Relaxed crystal structures

UAs2 (Fm-3m), relaxed in PBE:
{"group": "Fm-3m", "cell": {"a": 6.606}, "sites": [["U", "4a", 0, 0, 0], ["As", "8c", 0.25, 0.25, 0.25]]}
